Relaxed structures from a DFT study of an O vacancy in amorphous Ga2O3

They can include metastable forms and reference structures, such as a clean host or a free molecule. Learned potentials proposed many of the starting structures, and made any amorphous part.

A periodic cell (Ga72O107), relaxed in HSE06:
179
Lattice="12.7443 0 0 0 12.7443 0 0 0 12.7443" pbc="T T T"
O 3.427 11.185 0.207
Ga 7.899 12.073 0.253
O 4.204 3.675 0.533
O 0.846 12.265 0.461
O 8.925 10.513 0.638
Ga 1.701 10.608 0.605
O 10.931 3.888 0.734
O 9.769 7.717 0.682
Ga 8.02 7.084 0.769
O 6.232 11.328 0.77
Ga 11.727 12.281 0.782
O 1.633 5.041 0.917
O 7.736 5.314 0.914
O 5.137 6.29 0.871
Ga 1.937 0.924 1.042
Ga 8.653 3.684 1.079
Ga 5.889 4.506 1.081
Ga 5.957 9.535 1.132
O 12.68 7.378 1.287
O 6.883 2.955 1.403
O 8.299 0.569 1.545
O 11.205 1.068 1.634
O 1.119 2.456 1.571
Ga 4.53 11.864 1.64
Ga 12.03 2.77 1.661
O 11.519 10.66 1.663
Ga 2.817 3.702 1.894
O 7.034 8.272 1.854
Ga 10.962 7.286 1.982
O 3.046 7.647 2.028
Ga 1.516 6.527 2.102
O 5.171 0.685 2.264
O 1.525 9.948 2.306
Ga 6.848 1.448 2.437
O 4.647 10.158 2.418
Ga 9.688 10.356 2.35
O 2.724 0.095 2.513
O 9.27 3.092 2.68
Ga 4.517 6.499 2.673
Ga 9.548 1.126 2.976
O 5.613 4.98 2.963
O 2.955 5.323 3.041
Ga 3.132 9.231 2.964
O 10.326 6.082 3.087
O 10.643 8.804 3.079
Ga 12.583 10.172 3.14
Ga 3.966 1.852 3.223
O 12.049 3.732 3.274
Ga 10.301 4.355 3.526
O 8.075 10.106 3.522
O 9.981 11.9 3.532
O 0.128 11.9 3.696
Ga 6.966 8.598 3.82
O 7.837 1.021 3.945
O 0.853 6.613 3.908
O 5.261 7.78 3.887
Ga 1.745 0.048 4.185
O 5.652 2.271 4.203
O 8.254 7.35 4.333
O 10.7 1.648 4.358
Ga 5.648 4.061 4.533
Ga 11.63 0.143 4.641
Ga 0.011 2.873 4.717
Ga 9.913 8.13 4.677
O 3.008 9.13 4.732
Ga 2.174 5.49 4.789
O 12.631 9.378 4.84
O 3.136 1.345 4.895
Ga 8.893 11.179 4.876
O 1.686 3.699 4.982
O 0.485 1.162 5.058
O 9.393 4.542 5.162
Ga 6.734 0.97 5.408
Ga 0.054 7.429 5.37
O 2.541 11.648 5.369
Ga 8.143 5.896 5.511
O 9.907 9.776 5.533
Ga 4.48 8.236 5.643
O 3.278 6.719 5.68
O 4.225 4.243 5.755
O 6.633 4.975 5.765
O 11.007 7.109 5.798
O 6.35 9.356 5.771
O 5.38 12.394 5.813
O 7.867 12.097 6.041
Ga 3.014 2.873 6.099
Ga 1.988 9.984 6.098
O 11.935 3.614 6.203
O 10.991 12.062 6.208
Ga 11.605 10.242 6.325
Ga 3.668 0.076 6.356
O 0.993 5.826 6.483
Ga 10.143 3.65 6.585
Ga 6.451 11.05 6.594
O 1.029 8.272 6.774
O 6.933 2.039 6.899
O 8.461 7.088 6.908
O 5.572 7.207 6.859
Ga 5.093 5.399 7.056
O 0.533 10.817 7.11
O 9.755 2.025 7.247
O 3.451 9.315 7.16
O 4.017 1.73 7.255
Ga 0.475 4.291 7.322
Ga 2.381 6.925 7.308
Ga 7.06 8.269 7.332
Ga 10.722 0.455 7.652
O 2.028 3.354 7.654
Ga 10.193 6.926 7.668
O 11.162 9.042 7.72
O 9.769 4.944 7.876
O 8.125 9.919 7.907
O 2.823 12.046 7.963
Ga 8.143 1.496 8.227
Ga 5.46 2.31 8.22
O 3.568 5.735 8.171
O 12.414 0.804 8.319
O 5.668 10.844 8.264
O 5.738 4.171 8.399
Ga 0.025 8.244 8.386
Ga 0.932 12.123 8.363
O 11.887 6.604 8.507
Ga 3.848 10.547 8.484
O 9.261 0.117 8.767
Ga 9.775 9.703 8.912
O 12.491 3.932 8.977
O 6.411 0.933 9.069
O 1.852 7.342 9.092
O 6.638 8.289 9.223
O 9.562 7.756 9.29
Ga 2.614 3.125 9.393
O 10.943 11.161 9.395
Ga 8.986 4.41 9.457
Ga 7.059 10.102 9.521
O 8.158 2.786 9.608
Ga 12.536 2.177 9.806
O 0.424 9.307 9.786
O 1.583 1.686 9.897
Ga 11.871 5.443 9.921
O 7.668 5.592 9.927
Ga 3.131 6.118 9.946
O 4.247 2.573 9.987
Ga 6.015 4.775 10.136
Ga 7.96 7.38 10.123
O 3.504 9.665 10.088
O 1.016 11.831 10.243
Ga 5.705 0.017 10.438
O 3.954 12.187 10.443
O 2.255 4.579 10.536
Ga 2.021 8.674 10.522
O 8.746 10.049 10.497
Ga 10.014 12.678 10.521
O 10.928 1.684 10.584
O 10.351 4.726 10.641
O 4.899 6.131 10.664
Ga 12.168 10.654 10.705
Ga 2.367 0.285 10.826
O 6.168 11.013 10.871
Ga 7.528 2.137 11.348
O 8.37 0.229 11.429
O 0.002 6.29 11.363
O 12.679 3.336 11.512
O 2.774 7.239 11.499
Ga 4.439 10.506 11.467
O 6.22 3.652 11.551
O 11.238 9.113 11.631
Ga 10.746 3.222 11.758
O 11.201 11.91 11.816
O 5.946 1.16 11.873
Ga 4.59 2.501 11.881
O 7.876 7.939 11.864
Ga 1.02 4.753 11.965
Ga 9.4 9.198 12.083
O 8.934 2.9 12.214
Ga 4.486 7.176 12.178
O 1.15 9.317 12.178
O 2.98 1.276 12.308
Ga 12.525 7.962 12.266
O 5.011 8.936 12.409

A periodic cell (Ga72O107), relaxed in r2SCAN:
179
Lattice="12.7443 0 0 0 12.7443 0 0 0 12.7443" pbc="T T T"
O 3.417 11.111 0.231
Ga 7.92 12.072 0.241
O 4.19 3.761 0.493
O 10.897 3.961 0.629
O 0.918 12.383 0.591
O 8.909 10.486 0.653
Ga 1.66 10.672 0.66
O 6.243 11.321 0.741
O 1.594 5.261 0.838
Ga 8.03 7.063 0.791
O 9.784 7.635 0.819
Ga 11.791 12.317 0.835
O 7.717 5.295 0.932
O 5.149 6.302 0.905
O 0.995 2.613 1.016
Ga 8.643 3.664 1.067
Ga 5.885 4.503 1.092
Ga 5.987 9.525 1.1
Ga 2.081 1.115 1.248
O 6.873 2.934 1.435
O 12.58 7.398 1.397
O 8.364 0.564 1.541
Ga 12.007 2.836 1.541
Ga 2.67 3.934 1.622
Ga 4.513 11.797 1.645
O 11.218 1.111 1.668
O 11.528 10.639 1.666
O 7.053 8.275 1.853
O 3.058 7.651 2.037
Ga 1.457 6.658 2.134
Ga 10.854 6.982 2.178
O 1.507 9.88 2.317
Ga 9.73 10.299 2.344
O 5.311 0.516 2.38
Ga 6.929 1.406 2.427
O 4.705 10.105 2.438
O 2.964 2.381 2.501
O 2.82 12.611 2.595
O 9.386 3.211 2.659
Ga 4.495 6.47 2.696
Ga 9.635 1.234 2.964
O 5.575 4.926 2.98
O 2.911 5.297 3.008
Ga 3.149 9.242 2.962
O 10.687 8.706 3.148
O 12.13 3.811 3.151
Ga 12.556 10.056 3.153
Ga 10.422 4.694 3.27
Ga 4.139 1.435 3.483
O 8.146 10.094 3.537
O 10.037 11.928 3.532
O 0.142 11.798 3.703
Ga 6.995 8.585 3.797
O 0.831 6.606 3.93
O 5.304 7.72 3.896
O 7.935 1.123 3.965
O 8.343 7.307 4.188
Ga 1.754 12.656 4.224
O 5.668 2.223 4.269
O 10.813 1.692 4.358
Ga 11.646 0.097 4.592
Ga 12.681 2.816 4.606
Ga 5.658 4.033 4.559
O 3.012 9.074 4.729
Ga 2.147 5.439 4.78
Ga 9.878 8.22 4.792
O 12.673 9.368 4.906
Ga 8.936 11.238 4.864
O 0.521 1.125 4.974
O 3.135 1.239 5.027
O 9.502 4.693 4.968
O 1.655 3.656 5.055
Ga 6.795 0.967 5.426
Ga 0.055 7.406 5.417
O 2.571 11.557 5.434
Ga 8.169 5.911 5.458
Ga 4.489 8.174 5.612
O 9.916 9.848 5.603
O 3.294 6.653 5.657
O 6.383 9.348 5.73
O 4.255 4.176 5.797
O 6.69 4.942 5.765
O 11 7.095 5.779
O 5.393 12.391 5.814
O 7.883 12.128 6.032
O 11.919 3.646 6.067
Ga 1.945 9.906 6.097
Ga 3.001 2.833 6.155
O 11.009 12.09 6.199
Ga 10.128 3.68 6.405
Ga 11.63 10.264 6.389
Ga 3.682 0.006 6.46
O 0.997 5.838 6.478
Ga 6.476 11.037 6.584
O 5.609 7.179 6.828
O 8.507 7.212 6.772
O 1.007 8.259 6.825
O 6.926 2.044 6.914
Ga 5.1 5.383 7.065
O 0.536 10.821 7.149
O 9.744 2.073 7.162
Ga 0.473 4.25 7.215
O 3.421 9.166 7.174
O 3.993 1.685 7.34
Ga 2.408 6.969 7.308
Ga 7.063 8.281 7.318
Ga 10.751 0.534 7.594
O 2.027 3.354 7.707
O 9.631 4.964 7.699
Ga 10.187 6.908 7.659
O 11.16 9.022 7.748
O 8.104 9.964 7.896
O 2.834 11.968 8.023
Ga 8.161 1.504 8.21
O 3.594 5.789 8.175
O 5.623 10.802 8.226
O 12.451 0.801 8.303
Ga 5.453 2.291 8.254
O 5.712 4.153 8.415
Ga 0.943 12.076 8.437
O 11.852 6.54 8.533
Ga 0.005 8.17 8.462
Ga 3.822 10.424 8.477
O 9.325 0.168 8.747
O 12.317 3.849 8.765
Ga 9.768 9.707 8.926
O 6.418 0.916 9.098
O 1.822 7.339 9.121
O 6.611 8.296 9.206
Ga 8.906 4.44 9.311
O 9.509 7.755 9.251
Ga 2.605 3.13 9.452
Ga 7.03 10.114 9.508
O 10.939 11.158 9.459
O 8.151 2.792 9.578
Ga 12.51 2.2 9.7
O 7.591 5.61 9.838
O 0.409 9.343 9.779
Ga 11.872 5.308 9.944
Ga 3.135 6.166 9.945
O 4.244 2.57 10.03
O 1.537 1.755 10.065
Ga 7.928 7.377 10.116
O 3.461 9.621 10.111
Ga 5.969 4.768 10.158
O 1.005 11.854 10.318
Ga 5.651 0.019 10.458
O 2.255 4.632 10.534
O 10.208 4.78 10.54
O 8.705 10.044 10.491
O 3.902 12.199 10.51
Ga 10.062 12.68 10.524
O 10.972 1.708 10.611
Ga 1.942 8.672 10.596
O 4.882 6.147 10.698
Ga 12.172 10.639 10.784
O 6.13 11.008 10.851
Ga 2.325 0.312 10.974
O 12.527 3.757 11.22
Ga 7.52 2.115 11.306
O 12.695 6.449 11.332
O 8.399 0.209 11.406
Ga 4.404 10.495 11.463
O 6.227 3.647 11.57
O 2.736 7.25 11.552
O 11.155 9.111 11.639
Ga 10.657 3.299 11.66
O 5.97 1.145 11.901
Ga 4.591 2.481 11.922
Ga 0.991 4.961 11.902
O 7.91 7.909 11.876
O 11.234 11.931 11.876
Ga 9.353 9.203 12.082
O 8.906 2.861 12.21
Ga 4.455 7.177 12.223
O 1.022 9.4 12.216
O 3.098 1.247 12.42
Ga 12.393 7.99 12.388
O 5.038 8.922 12.384

A periodic cell (Ga72O107), relaxed in HSE06:
179
Lattice="12.7443 0 0 0 12.7443 0 0 0 12.7443" pbc="T T T"
O 3.431 11.117 0.235
Ga 7.932 12.064 0.247
O 4.196 3.766 0.479
O 10.902 3.932 0.631
O 0.926 12.373 0.604
O 8.921 10.479 0.657
Ga 1.675 10.671 0.659
O 6.254 11.309 0.743
O 1.598 5.256 0.832
Ga 8.026 7.049 0.781
O 9.775 7.615 0.807
Ga 11.801 12.31 0.841
O 7.695 5.286 0.934
O 5.125 6.302 0.911
O 1 2.605 1.054
Ga 8.615 3.651 1.061
Ga 5.868 4.506 1.119
Ga 5.983 9.517 1.097
Ga 2.094 1.113 1.244
O 6.853 2.932 1.445
O 12.577 7.385 1.391
O 8.358 0.564 1.542
Ga 12.005 2.817 1.549
Ga 2.674 3.932 1.615
Ga 4.527 11.788 1.649
O 11.219 1.096 1.674
O 11.534 10.64 1.684
O 7.049 8.262 1.841
Ga 1.448 6.645 2.136
O 3.04 7.647 2.066
Ga 10.848 6.976 2.167
O 1.519 9.889 2.32
Ga 9.735 10.288 2.35
O 5.315 0.495 2.404
Ga 6.923 1.397 2.423
O 4.701 10.094 2.428
O 3.006 2.38 2.475
O 9.371 3.208 2.647
O 2.82 12.622 2.603
Ga 4.479 6.473 2.699
Ga 9.623 1.232 2.964
O 5.553 4.929 2.989
O 2.895 5.293 3.004
Ga 3.149 9.241 2.974
O 10.66 8.689 3.134
O 12.111 3.795 3.157
Ga 12.574 10.071 3.154
Ga 10.409 4.681 3.263
Ga 4.139 1.43 3.489
O 8.14 10.069 3.537
O 10.021 11.911 3.532
O 0.142 11.8 3.719
Ga 6.998 8.561 3.782
O 0.823 6.604 3.933
O 5.301 7.722 3.891
O 7.92 1.122 3.96
O 8.34 7.302 4.207
Ga 1.751 12.664 4.222
O 5.659 2.225 4.28
O 10.793 1.681 4.353
Ga 11.638 0.1 4.586
Ga 12.691 2.83 4.609
Ga 5.657 4.032 4.564
O 3.035 9.105 4.743
Ga 2.14 5.451 4.778
Ga 9.88 8.221 4.785
O 0.513 1.137 4.94
O 12.645 9.359 4.891
Ga 8.921 11.215 4.855
O 3.129 1.255 5.03
O 9.507 4.688 4.971
O 1.656 3.67 5.066
Ga 6.791 0.959 5.424
Ga 0.051 7.417 5.414
O 2.56 11.578 5.444
Ga 8.174 5.902 5.467
Ga 4.495 8.175 5.613
O 9.918 9.845 5.597
O 3.276 6.671 5.65
O 6.37 9.341 5.746
O 4.254 4.192 5.796
O 6.695 4.935 5.76
O 10.998 7.106 5.784
O 5.383 12.394 5.815
O 7.863 12.105 6.01
O 11.927 3.634 6.078
Ga 1.972 9.921 6.122
Ga 3.01 2.846 6.158
O 11.028 12.091 6.2
Ga 10.137 3.681 6.406
Ga 11.634 10.263 6.38
Ga 3.677 0.021 6.459
O 0.991 5.843 6.484
Ga 6.454 11.033 6.576
O 5.608 7.172 6.82
O 8.502 7.198 6.783
O 1.008 8.267 6.817
O 6.926 2.016 6.924
Ga 5.101 5.382 7.068
O 9.749 2.074 7.154
Ga 0.482 4.25 7.214
O 3.427 9.188 7.186
O 0.543 10.815 7.153
O 4.004 1.695 7.334
Ga 2.399 6.967 7.303
Ga 7.063 8.278 7.313
Ga 10.754 0.538 7.587
O 2.034 3.358 7.708
O 9.645 4.964 7.7
Ga 10.191 6.907 7.657
O 11.165 9.04 7.749
O 8.105 9.958 7.902
O 2.834 11.977 8.02
Ga 8.173 1.514 8.212
O 3.595 5.802 8.168
O 5.627 10.814 8.229
O 12.448 0.799 8.307
Ga 5.456 2.29 8.261
O 5.707 4.153 8.414
Ga 0.943 12.08 8.433
O 11.852 6.555 8.541
Ga 0.005 8.183 8.457
Ga 3.828 10.443 8.486
O 9.34 0.186 8.75
O 12.335 3.859 8.769
Ga 9.761 9.703 8.924
O 6.429 0.946 9.134
O 1.83 7.355 9.112
O 9.513 7.756 9.241
O 6.616 8.293 9.196
Ga 8.915 4.45 9.311
Ga 2.598 3.137 9.456
Ga 7.029 10.108 9.504
O 10.917 11.153 9.479
O 8.171 2.801 9.57
Ga 12.507 2.208 9.699
O 7.598 5.616 9.832
O 0.398 9.333 9.798
Ga 11.877 5.315 9.944
Ga 3.138 6.173 9.936
O 4.231 2.568 10.026
O 1.53 1.762 10.061
Ga 5.979 4.775 10.149
Ga 7.935 7.384 10.107
O 3.455 9.64 10.115
O 1.007 11.857 10.309
Ga 5.651 0.02 10.466
O 2.254 4.645 10.524
O 10.218 4.779 10.536
O 8.695 10.013 10.493
O 3.905 12.204 10.51
Ga 10.07 12.689 10.531
O 10.98 1.715 10.619
Ga 1.946 8.677 10.592
O 4.884 6.142 10.693
Ga 12.161 10.641 10.783
O 6.124 11.007 10.842
Ga 2.328 0.32 10.958
O 12.529 3.771 11.22
Ga 7.516 2.116 11.287
O 12.702 6.455 11.33
O 8.409 0.203 11.416
O 6.228 3.63 11.535
O 2.75 7.256 11.534
Ga 4.407 10.496 11.465
Ga 10.655 3.303 11.661
O 11.163 9.119 11.664
O 5.971 1.147 11.902
Ga 4.597 2.484 11.911
Ga 0.995 4.971 11.895
O 7.917 7.892 11.87
O 11.251 11.941 11.878
Ga 9.355 9.19 12.086
O 8.895 2.869 12.2
Ga 4.463 7.172 12.212
O 1.044 9.388 12.225
O 3.088 1.252 12.407
Ga 12.407 7.994 12.388
O 5.037 8.919 12.382
